Relaxed point defects in Cu2CdGeTe3Se (Cm)

Each is one defect in a periodic cell, named by the atoms that it adds and removes. Nearby atoms may have rearranged, and its site needn't be the most stable one. Unless it was free, the lattice is the bulk crystal's, which may come from another functional.

One interstitial Na atom (Cd12Cu24Ge12NaSe12Te36, charge +1), relaxed in r2SCAN+rVV10:
97
Lattice="-12.8842 0 -5.848 -0.1126 8.5692 -11.6827 -0.1126 -8.5692 -11.6827" pbc="T T T"
Cd -10.991 0.047 -26.431
Te -10.892 -2.22 -24.745
Te -10.904 2.274 -24.741
Cu -8.785 2.033 -23.354
Cu -8.779 -2.021 -23.338
Se -8.865 0.009 -22.07
Te -4.3 -0.005 -22.147
Se -0.314 -0.008 -22.088
Te -12.86 0.075 -22.108
Cd -6.653 0.006 -20.568
Ge -2.203 0.021 -20.564
Cd -10.919 4.294 -20.57
Cd -10.909 -4.279 -20.523
Ge -10.752 0.007 -20.536
Te -10.87 -6.549 -18.892
Te -6.597 -2.255 -18.901
Te -10.867 -2.014 -18.884
Te -2.326 -2.019 -18.903
Te -10.857 2.038 -18.897
Te -2.305 2.031 -18.898
Te -6.559 2.26 -18.903
Te -10.854 6.544 -18.891
Cu -8.739 -6.32 -17.518
Cu -8.736 -2.261 -17.515
Cu -4.473 -2.041 -17.511
Cu -4.443 2.023 -17.512
Cu -8.709 2.233 -17.549
Cu -0.173 2.284 -17.543
Cu -8.705 6.329 -17.549
Cu -0.173 -2.149 -17.395
Te -12.802 -4.288 -16.304
Te -4.264 -4.291 -16.303
Te -8.523 -0.008 -16.314
Te -12.792 4.282 -16.291
Se -8.731 4.281 -16.304
Te -4.219 4.281 -16.32
Se -8.814 -4.291 -16.243
Se -0.258 -4.288 -16.176
Se -4.543 -0.006 -16.238
Se -0.248 4.281 -16.228
Cd -10.879 -0.032 -14.753
Ge -10.573 4.287 -14.759
Ge -10.707 -4.282 -14.72
Cd -6.618 -4.28 -14.719
Ge -2.201 -4.286 -14.684
Ge -6.444 -0.019 -14.717
Cd -2.352 0.006 -14.705
Cd -6.548 4.295 -14.729
Ge -2.147 4.287 -14.709
Te -6.533 -6.537 -13.055
Te -10.798 -2.263 -13.068
Te -2.259 -2.255 -13.051
Te -6.55 2.018 -13.089
Te -10.776 2.228 -13.057
Te -2.253 6.31 -13.054
Te -6.545 6.56 -13.073
Te -2.254 -6.31 -13.04
Te -6.526 -2.028 -13.049
Te -2.249 2.269 -13.047
Cu -0.125 -6.538 -11.663
Cu -4.406 -6.322 -11.677
Cu -4.402 -2.268 -11.672
Cu -8.676 -2.041 -11.681
Cu -0.132 -2.039 -11.669
Cu -8.663 2.013 -11.658
Cu -0.12 2.039 -11.67
Cu -4.421 2.207 -11.723
Cu -4.414 6.341 -11.711
Cu -0.124 6.526 -11.674
Te -8.46 -4.287 -10.463
Te -4.19 -0.012 -10.471
Te -8.503 4.278 -10.469
Se -4.628 4.272 -10.508
Se -4.479 -4.295 -10.395
Te -12.748 -0.077 -10.432
Se -8.755 -0.018 -10.394
Se -0.204 0 -10.409
Cd -2.526 4.297 -9.015
Ge -6.372 -4.284 -8.872
Cd -2.272 -4.275 -8.884
Ge -10.642 -0.002 -8.858
Cd -6.544 0.009 -8.894
Ge -2.094 -0.013 -8.887
Ge -6.439 4.282 -8.86
Na -0.162 4.286 -7.38
Te -6.451 -2.25 -7.234
Te -2.192 -2.018 -7.211
Te -2.221 2.031 -7.233
Te -6.48 2.256 -7.212
Cu -0.06 -2.29 -5.858
Cu -4.336 -2.032 -5.836
Cu -4.355 2.027 -5.824
Cu -0.069 2.146 -5.722
Te -8.413 -0.003 -4.63
Se -4.431 -0.006 -4.553
Ge -6.332 0.019 -3.033
Cd -2.237 0.009 -3.025

One interstitial F atom (Cd6Cu12FGe6Se6Te18, charge -1), loosely relaxed in r2SCAN+rVV10:
49
Lattice="-4.2197 -8.5692 5.8391 4.2197 -8.5692 -5.8391 8.6083 -4.2846 5.8458" pbc="T T T"
Se 4.08 -8.628 -4.547
Ge 2.202 -8.578 -3
Te 6.393 -10.827 -1.361
Te 2.104 -10.626 -1.393
Te 2.128 -6.514 -1.399
Cu 4.231 -10.816 -0.002
Cu 8.517 -10.643 0.041
Cu 4.256 -6.28 -0.004
Cu 4.304 -14.859 0.094
Te 4.459 -17.149 1.247
Te 8.72 -12.903 1.248
Se -0.068 -8.606 1.23
Te 4.439 -8.55 1.209
Te 0.21 -4.261 1.213
Te 0.154 -12.862 1.268
Se 4.18 -12.816 1.322
Se 8.427 -8.622 1.31
Se 4.169 -4.261 1.281
Cd 2.082 -17.153 2.774
Ge 2.259 -12.835 2.834
Cd 6.384 -12.849 2.845
Cd 2.077 -8.575 2.778
Ge 6.513 -8.583 2.818
Ge 2.265 -4.274 2.806
Cd 6.343 -4.321 2.835
Ge 6.53 -17.156 2.851
Te 2.178 -14.892 4.449
Te -2.1 -10.449 4.368
Te 6.447 -19.187 4.501
Te 6.425 -15.128 4.499
Te 2.152 -10.814 4.474
Te 6.438 -10.582 4.471
Te 6.424 -6.58 4.502
Te 2.171 -6.311 4.461
Te -2.114 -6.527 4.699
Cu -0.033 -10.815 5.802
Cu 8.614 -10.829 5.834
Cu 8.626 -6.32 5.79
Cu 4.28 -15.181 5.874
Cu 8.584 -14.926 5.85
Cu 4.276 -10.64 5.874
Cu 4.274 -6.607 5.881
Cu 8.522 -19.419 5.958
Te 4.41 -12.928 7.066
Se 4.192 -8.605 7.167
F 6.509 -10.787 7.514
Ge 6.583 -12.501 8.526
Cd 6.408 -17.041 8.697
Cd 6.454 -8.692 8.676

One interstitial B atom (BCd6Cu12Ge6Se6Te18, charge +3), relaxed in r2SCAN+rVV10:
49
Lattice="-4.2197 -8.5692 5.8391 4.2197 -8.5692 -5.8391 8.6083 -4.2846 5.8458" pbc="T T T"
Se 4.083 -8.541 -4.441
Cd 6.334 -8.584 -2.996
Ge 2.133 -8.52 -2.95
Te 6.488 -10.831 -1.306
Te 2.22 -10.574 -1.347
Te 2.066 -6.544 -1.216
Cu 4.299 -6.355 -0.051
Cu 4.339 -10.877 0.046
Cu 8.63 -10.6 0.036
Cu 4.269 -14.893 0.149
Cu 0.095 -6.534 0.626
Se 4.329 -4.282 1.113
Te 0.232 -12.828 1.223
Te 4.624 -8.601 1.181
Se 4.246 -12.861 1.337
Te 8.675 -12.84 1.275
Se -0.082 -8.758 1.313
Se 8.527 -8.622 1.348
Te 0.179 -4.154 1.47
Cd 2.286 -8.826 2.643
Ge 2.581 -4.113 2.736
Ge 6.403 -17.134 2.783
Cd 10.091 -16.84 2.759
Ge 2.31 -12.92 2.809
Cd 10.728 -8.65 2.842
B 0.077 -5.976 2.77
Cd 6.395 -12.783 2.949
Ge 6.641 -8.642 2.88
Te -1.753 -6.389 4.032
Te 1.913 -6.317 4.049
Te 6.484 -19.189 4.398
Te 2.221 -10.906 4.445
Te 6.32 -6.536 4.407
Te 6.425 -15.149 4.454
Te 2.237 -14.914 4.47
Te -2.175 -10.622 4.491
Te 6.634 -10.562 4.655
Cu 8.422 -5.88 5.582
Cu 8.606 -14.964 5.693
Cu 0.029 -10.829 5.72
Cu 4.377 -10.741 5.75
Cu 4.327 -15.224 5.885
Cu 8.257 -19.338 6.155
Cu 4.536 -6.579 6.165
Se 3.957 -8.676 6.93
Te 4.532 -12.939 7.002
Te 0.136 -8.625 6.996
Ge 6.563 -12.992 8.599
Cd 2.229 -12.856 8.579

One interstitial B atom (BCd6Cu12Ge6Se6Te18, charge +1), loosely relaxed in r2SCAN+rVV10:
49
Lattice="-4.2197 -8.5692 5.8391 4.2197 -8.5692 -5.8391 8.6083 -4.2846 5.8458" pbc="T T T"
Se 4.135 -8.689 -4.383
Ge 2.187 -8.486 -2.912
Te 6.595 -10.812 -1.31
Te 2.079 -6.459 -1.261
Te 2.229 -10.378 -1.164
Cu 4.455 -10.741 0.032
Cu 8.786 -10.522 0.043
Cu 4.338 -14.77 0.064
Cu 4.255 -6.236 0.052
Cu -0.043 -6.535 0.194
Cu 0.151 -15.253 0.306
Te 8.825 -12.806 1.206
Se 4.244 -12.769 1.287
Se -0.224 -8.655 1.256
Te 4.477 -8.491 1.271
Se 8.447 -8.499 1.253
Se 4.115 -4.2 1.296
Te 0.154 -12.889 1.383
Te 0.009 -4.265 1.402
Ge 6.446 -17.012 2.636
Cd 2 -8.538 2.7
Cd 6.486 -12.728 2.777
Ge 6.563 -8.494 2.835
Ge 2.209 -4.22 2.835
Cd 2.175 -17.126 2.886
Ge 2.388 -12.857 2.86
Cd 10.514 -8.578 2.876
Cd 10.357 -16.964 2.972
Te 6.67 -19.064 4.354
Te 6.488 -15.054 4.384
Te 2.124 -10.795 4.424
Te 2.161 -6.288 4.406
Te 2.199 -14.852 4.52
Te -2.202 -10.588 4.453
Te 6.509 -10.51 4.489
Te -2.046 -6.574 4.52
Te 6.461 -6.453 4.457
B 8.755 -18.049 4.778
Cu 8.73 -16.048 4.909
Cu 4.284 -10.521 5.729
Cu 4.377 -15.057 5.821
Cu -0.047 -10.827 5.752
Cu 4.288 -6.464 5.769
Cu 8.539 -6.379 5.917
Te 0.138 -8.551 6.94
Te 4.495 -12.772 6.985
Se 4.17 -8.505 6.994
Cd 2.164 -12.856 8.541
Ge 6.536 -12.877 8.613

One interstitial B atom (BCd6Cu12Ge6Se6Te18, charge +2, atomic moments summing to 0.7 μB), loosely relaxed in r2SCAN+rVV10:
49
Lattice="-4.2197 -8.5692 5.8391 4.2197 -8.5692 -5.8391 8.6083 -4.2846 5.8458" pbc="T T T"
Se 4.143 -8.76 -4.342
Ge 2.178 -8.487 -2.915
Te 6.622 -10.822 -1.307
Te 2.095 -6.453 -1.274
Te 2.247 -10.422 -1.185
Cu 4.476 -10.754 0.027
Cu 4.266 -6.244 0.045
Cu 4.315 -14.774 0.054
Cu 8.801 -10.528 0.052
Cu -0.044 -6.566 0.148
Cu 0.163 -15.34 0.356
Te 8.83 -12.814 1.202
Se -0.243 -8.663 1.237
Te 4.453 -8.498 1.248
Se 8.416 -8.492 1.234
Se 4.273 -12.774 1.284
Se 4.131 -4.207 1.295
Te 0.126 -12.969 1.408
Te 0.034 -4.294 1.357
Ge 6.454 -16.981 2.627
Cd 1.985 -8.534 2.684
Ge 2.424 -12.843 2.845
Cd 6.508 -12.711 2.79
Ge 6.536 -8.482 2.816
Ge 2.22 -4.223 2.825
Cd 2.198 -17.132 2.905
Cd 10.414 -16.922 2.922
Cd 10.421 -8.531 2.909
Te 6.688 -19.023 4.372
Te 6.488 -15.048 4.38
Te 2.124 -10.787 4.405
Te 2.146 -6.292 4.399
Te 2.196 -14.84 4.497
Te -2.187 -10.53 4.482
Te 6.498 -10.487 4.477
Te -2.07 -6.495 4.51
Te 6.438 -6.452 4.451
B 8.744 -18.073 4.898
Cu 8.742 -16.049 4.993
Cu 4.283 -10.512 5.727
Cu 4.364 -15.049 5.805
Cu -0.022 -10.833 5.769
Cu 4.268 -6.477 5.771
Cu 8.518 -6.392 5.888
Te 0.146 -8.549 6.944
Te 4.473 -12.764 6.972
Se 4.183 -8.499 7.016
Cd 2.169 -12.844 8.554
Ge 6.513 -12.847 8.591

One interstitial Ni atom (Cd6Cu12Ge6NiSe6Te18, charge +2, atomic moments summing to 1.7 μB), loosely relaxed in r2SCAN+rVV10:
49
Lattice="-4.2197 -8.5692 5.8391 4.2197 -8.5692 -5.8391 8.6083 -4.2846 5.8458" pbc="T T T"
Se 4.148 -8.516 -4.549
Ge 2.242 -8.528 -3.017
Te 6.383 -10.797 -1.378
Te 2.136 -10.595 -1.391
Te 2.136 -6.528 -1.339
Cu 4.265 -14.865 0.006
Cu 4.252 -10.803 0.014
Cu -0.004 -6.522 0.039
Cu 4.266 -6.279 0.029
Cu -0.009 -1.983 0.036
Cu 8.475 -10.606 0.055
Te 4.497 -17.118 1.216
Te 8.784 -12.878 1.201
Te 4.463 -8.545 1.212
Te 0.187 -4.255 1.227
Te 0.101 -12.832 1.337
Se 4.204 -12.84 1.263
Se -0.088 -8.571 1.272
Se 8.417 -8.564 1.289
Se 4.18 -4.252 1.295
Ge 6.662 -17.121 2.709
Cd 6.446 -12.805 2.739
Cd 2.146 -17.114 2.806
Ge 2.343 -12.833 2.828
Ge -1.981 -8.568 2.817
Cd 2.121 -8.551 2.789
Ge 6.528 -8.548 2.821
Ge 2.271 -4.256 2.817
Cd 10.526 -8.55 2.9
Te 6.512 -10.594 4.442
Te 2.179 -6.292 4.444
Te 6.373 -19.17 4.485
Te 6.368 -15.051 4.495
Te 2.171 -14.864 4.469
Te 2.177 -10.801 4.457
Te -2.084 -10.562 4.5
Te -2.085 -6.517 4.464
Te 6.501 -6.515 4.458
Ni 7.83 -17.104 4.761
Cu 4.348 -10.616 5.749
Cu 8.564 -19.343 5.834
Cu 8.572 -14.886 5.826
Cu 4.331 -6.527 5.768
Cu 4.256 -15.087 5.914
Cu 0.05 -10.801 5.862
Se 4.282 -8.576 6.98
Te 4.545 -12.816 7.055
Cd 2.2 -12.874 8.59
Cd 6.403 -8.56 8.618

One interstitial Ni atom (Cd6Cu12Ge6NiSe6Te18, charge +4), relaxed in r2SCAN+rVV10:
49
Lattice="-4.2197 -8.5692 5.8391 4.2197 -8.5692 -5.8391 8.6083 -4.2846 5.8458" pbc="T T T"
Se 4.173 -8.565 -4.553
Ge 2.259 -8.564 -3.024
Te 6.383 -10.843 -1.372
Te 2.134 -10.633 -1.385
Te 2.126 -6.57 -1.332
Cu 4.281 -14.901 -0.012
Cu 4.249 -10.838 0.013
Cu 4.259 -6.297 0.021
Cu -0.004 -2.024 0.023
Cu 8.468 -10.647 0.065
Se 4.219 -12.884 1.246
Te 8.778 -12.922 1.216
Te 4.449 -8.573 1.204
Te 0.181 -4.303 1.219
Te 0.068 -12.885 1.347
Se -0.08 -8.627 1.256
Se 8.406 -8.595 1.277
Se 4.201 -4.275 1.288
Ge 6.69 -17.174 2.696
Cd 2.172 -17.154 2.819
Ge 2.352 -12.865 2.802
Cd 6.447 -12.859 2.757
Ge -1.972 -8.612 2.803
Cd 2.121 -8.584 2.788
Ge 6.52 -8.586 2.804
Ge 2.284 -4.292 2.796
Cd 10.49 -8.589 2.911
Te 2.17 -10.834 4.446
Te 6.494 -10.632 4.438
Te 2.198 -6.325 4.44
Te 6.369 -19.212 4.508
Te 6.361 -15.118 4.505
Te 2.161 -14.892 4.46
Te -2.073 -10.598 4.497
Te -2.081 -6.57 4.474
Te 6.5 -6.562 4.462
Ni 7.79 -17.164 4.818
Cu 8.558 -19.401 5.841
Cu 8.558 -14.94 5.829
Cu 4.331 -10.642 5.75
Cu 4.337 -6.572 5.779
Cu 4.24 -15.114 5.905
Cu 8.577 -10.864 5.874
Cu 0.051 -10.823 5.859
Se 4.314 -8.616 6.987
Te 4.54 -12.849 7.053
Te 0.291 -8.577 7.063
Cd 2.208 -12.92 8.598
Cd 6.43 -8.607 8.639

One interstitial Ni atom (Cd6Cu12Ge6NiSe6Te18, charge +1, atomic moments summing to 0.9 μB), relaxed in r2SCAN+rVV10:
49
Lattice="-4.2197 -8.5692 5.8391 4.2197 -8.5692 -5.8391 8.6083 -4.2846 5.8458" pbc="T T T"
Se 4.145 -8.512 -4.548
Ge 2.239 -8.534 -3.018
Te 6.384 -10.796 -1.377
Te 2.137 -10.594 -1.391
Te 2.138 -6.532 -1.338
Cu 4.262 -14.859 0.007
Cu 4.251 -10.802 0.014
Cu 0.001 -6.524 0.04
Cu 4.272 -6.282 0.023
Cu -0.007 -1.981 0.032
Cu 8.475 -10.603 0.054
Te 4.492 -17.116 1.218
Te 8.784 -12.878 1.203
Te 4.464 -8.546 1.222
Te 0.178 -4.254 1.227
Te 0.117 -12.829 1.329
Se 4.195 -12.835 1.278
Se -0.088 -8.577 1.279
Se 8.422 -8.567 1.299
Se 4.174 -4.258 1.297
Ge 6.647 -17.12 2.71
Cd 6.444 -12.811 2.732
Cd 2.14 -17.113 2.805
Ge 2.331 -12.834 2.841
Ge -1.984 -8.562 2.824
Cd 2.116 -8.552 2.795
Ge 6.531 -8.549 2.826
Ge 2.263 -4.254 2.817
Cd 10.545 -8.552 2.896
Te 6.52 -10.598 4.443
Te 2.176 -6.287 4.448
Te 6.371 -19.182 4.479
Te 6.372 -15.04 4.494
Te 2.183 -14.866 4.478
Te 2.189 -10.802 4.471
Te -2.082 -10.562 4.501
Te -2.088 -6.511 4.465
Te 6.501 -6.511 4.456
Ni 7.825 -17.107 4.719
Cu 4.362 -10.619 5.748
Cu 8.56 -19.327 5.829
Cu 8.574 -14.901 5.821
Cu 4.332 -6.521 5.76
Cu 4.266 -15.094 5.915
Cu 0.054 -10.805 5.862
Se 4.268 -8.574 6.975
Te 4.551 -12.818 7.059
Cd 2.202 -12.87 8.582
Cd 6.384 -8.558 8.613

One interstitial Ni atom (Cd6Cu12Ge6NiSe6Te18, charge +3, atomic moments summing to 0.8 μB), relaxed in r2SCAN+rVV10:
49
Lattice="-4.2197 -8.5692 5.8391 4.2197 -8.5692 -5.8391 8.6083 -4.2846 5.8458" pbc="T T T"
Se 4.17 -8.513 -4.549
Ge 2.252 -8.526 -3.028
Te 6.382 -10.804 -1.372
Te 2.137 -10.59 -1.393
Te 2.139 -6.534 -1.337
Cu 4.261 -14.863 0.002
Cu 4.247 -10.806 0.01
Cu -0.008 -6.528 0.028
Cu 4.264 -6.273 0.029
Cu -0.012 -1.977 0.029
Cu 8.473 -10.604 0.052
Te 4.502 -17.117 1.225
Te 8.782 -12.878 1.206
Te 4.452 -8.545 1.214
Te 0.177 -4.256 1.222
Te 0.086 -12.833 1.334
Se 4.205 -12.842 1.264
Se -0.072 -8.576 1.267
Se 8.418 -8.562 1.291
Se 4.19 -4.249 1.302
Ge 6.673 -17.124 2.694
Cd 6.445 -12.81 2.742
Cd 2.157 -17.114 2.821
Ge 2.335 -12.834 2.819
Ge -1.972 -8.572 2.806
Cd 2.125 -8.553 2.803
Ge 6.521 -8.549 2.809
Ge 2.267 -4.255 2.806
Cd 10.517 -8.55 2.911
Te 6.513 -10.591 4.442
Te 2.177 -6.285 4.449
Te 6.374 -19.169 4.498
Te 6.367 -15.054 4.505
Te 2.169 -14.858 4.477
Te 2.178 -10.807 4.464
Te -2.08 -10.555 4.505
Te -2.083 -6.525 4.461
Te 6.502 -6.522 4.46
Ni 7.799 -17.104 4.77
Cu 4.351 -10.614 5.745
Cu 8.563 -19.343 5.828
Cu 8.567 -14.889 5.823
Cu 4.331 -6.522 5.758
Cu 4.255 -15.085 5.911
Cu 0.05 -10.802 5.861
Se 4.293 -8.572 6.971
Te 4.546 -12.813 7.058
Cd 2.207 -12.873 8.599
Cd 6.401 -8.56 8.623

One interstitial Ni atom (Cd12Cu24Ge12NiSe12Te36), loosely relaxed in r2SCAN+rVV10:
97
Lattice="-12.8842 0 -5.848 -0.1126 8.5692 -11.6827 -0.1126 -8.5692 -11.6827" pbc="T T T"
Cd -10.998 -0.005 -26.403
Te -10.916 -2.27 -24.736
Te -10.925 2.25 -24.737
Cu -8.786 -2.059 -23.357
Cu -8.793 2.004 -23.361
Te -4.3 -0.075 -22.139
Te -12.859 -0.002 -22.148
Se -8.868 -0.025 -22.084
Se -0.318 -0.02 -22.075
Cd -10.932 -4.301 -20.568
Ge -10.764 -0.009 -20.56
Cd -6.661 -0.012 -20.568
Cd -10.943 4.283 -20.592
Ge -2.213 0.014 -20.549
Te -10.876 -6.556 -18.898
Te -6.588 -2.272 -18.891
Te -10.836 -2.04 -18.912
Te -2.303 -2.005 -18.888
Te -10.86 2.025 -18.921
Te -2.314 2.046 -18.906
Te -6.582 2.241 -18.899
Te -10.862 6.535 -18.915
Cu -8.761 -6.358 -17.496
Cu -8.727 -2.275 -17.503
Cu -0.176 -2.251 -17.505
Cu -12.981 -2.083 -17.548
Cu -4.453 -2.035 -17.521
Cu -4.451 2.04 -17.513
Cu -8.735 2.234 -17.529
Cu -0.191 2.248 -17.515
Cu -8.733 6.29 -17.531
Te -12.815 -4.313 -16.309
Te -4.28 -4.274 -16.279
Te -8.514 -0.014 -16.312
Te -12.742 4.266 -16.34
Te -4.228 4.302 -16.326
Se -0.266 4.296 -16.261
Se -8.839 -4.314 -16.242
Se -0.261 -4.277 -16.219
Se -4.528 0 -16.245
Se -8.796 4.266 -16.249
Cd -6.581 4.291 -14.75
Ge -10.729 -4.298 -14.712
Cd -6.636 -4.317 -14.724
Ge -2.171 -4.308 -14.709
Cd -10.865 -0.022 -14.739
Ge -6.425 -0.01 -14.717
Cd -2.328 0.005 -14.719
Ge -10.681 4.283 -14.717
Ge -2.149 4.263 -14.718
Te -6.54 -6.577 -13.06
Te -2.263 -6.333 -13.051
Te -10.818 -2.27 -13.062
Te -2.234 -2.272 -13.071
Te -6.567 -2.046 -13.071
Te -6.541 2.034 -13.088
Te -10.783 2.244 -13.079
Te -2.251 6.28 -13.057
Te -2.256 2.254 -13.034
Te -6.504 6.502 -13.015
Cu -4.411 -2.434 -11.807
Cu -0.138 -6.562 -11.672
Cu -4.411 -6.393 -11.677
Cu -8.695 -2.053 -11.67
Cu -8.669 2.002 -11.678
Cu -0.119 1.996 -11.672
Cu -4.421 2.166 -11.678
Cu -12.876 2.269 -11.658
Cu -0.119 6.532 -11.692
Cu -4.364 6.197 -11.627
Te -8.465 -4.309 -10.476
Te -4.314 -0.149 -10.545
Te -12.775 0 -10.472
Te -8.469 4.255 -10.464
Se -4.479 -4.356 -10.396
Se -0.155 -0.053 -10.432
Se -8.792 -0.019 -10.399
Se -4.465 4.148 -10.303
Ni -3.321 1.898 -9.377
Ge -2.083 0.051 -8.961
Ge -6.382 -4.307 -8.875
Cd -2.276 -4.236 -8.872
Ge -10.683 -0.004 -8.877
Cd -6.587 -0.019 -8.887
Ge -6.408 4.244 -8.826
Cd -2.134 4.314 -8.845
Te -2.207 -1.946 -7.262
Te -6.477 -2.281 -7.222
Te -6.501 2.218 -7.184
Te -2.202 2.069 -7.113
Cu -0.095 -2.241 -5.864
Cu -4.335 -2.019 -5.868
Cu -4.378 2.036 -5.798
Te -8.415 -0.046 -4.605
Se -4.437 -0.013 -4.551
Ge -6.321 -0.046 -3.009
Cd -2.236 -0.024 -3.033
